Relaxed structures from a DFT study of these cases:
- solid Ga(py)I3; molecular crystal, 2 formula units per primitive cell
- gaseous Ga(py)I3; 2 formula units per primitive cell

They can include metastable forms, forms that only their symmetry keeps from distorting, and reference structures, such as a clean host or a free molecule. Many lattices were held, and may come from another functional.

The crystal (GaC5H5NI3), relaxed in rev-vdW-DF2 with the lattice free:
{"group": "P-1", "cell": {"a": 7.224, "b": 8.891, "c": 9.766, "alpha": 74.76, "beta": 79.79, "gamma": 68.38}, "sites": [["C", "2i", 0.1864, 0.8166, 0.2086], ["C", "2i", 0.3124, 0.6527, 0.2291], ["C", "2i", 0.3611, 0.8771, 0.3549], ["C", "2i", 0.4686, 0.6013, 0.3153], ["C", "2i", 0.4925, 0.715, 0.3795], ["Ga", "2i", 0.0387, 0.1682, 0.2167], ["H", "2i", 0.0612, 0.8628, 0.1426], ["H", "2i", 0.2881, 0.5677, 0.1769], ["H", "2i", 0.3728, 0.9712, 0.4026], ["H", "2i", 0.3869, 0.32, 0.5525], ["H", "2i", 0.4281, 0.5264, 0.6687], ["I", "2i", 0.0494, 0.3062, 0.413], ["I", "2i", 0.2111, 0.2664, 0.9771], ["I", "2i", 0.3108, 0.8313, 0.7985], ["N", "2i", 0.2118, 0.9263, 0.2701]]}

A free molecule (5 C, 1 Ga, 5 H, 3 I and 1 N atoms), relaxed in rev-vdW-DF2:
15
pbc="F F F"
H -2.513 0.17 -2.234
H -1.827 -2.019 -1.198
H -1.274 2.257 -1.569
H 0.059 -2.029 0.454
H 0.594 2.067 0.105
I 2.81 2.195 2.018
I 3.47 -1.781 0.53
I 0.68 -1.133 3.704
C -1.697 0.127 -1.512
C -1.321 -1.089 -0.94
C -1.014 1.286 -1.147
C -0.278 -1.107 -0.025
C 0.021 1.196 -0.222
N 0.376 0.019 0.323
Ga 1.915 -0.158 1.712
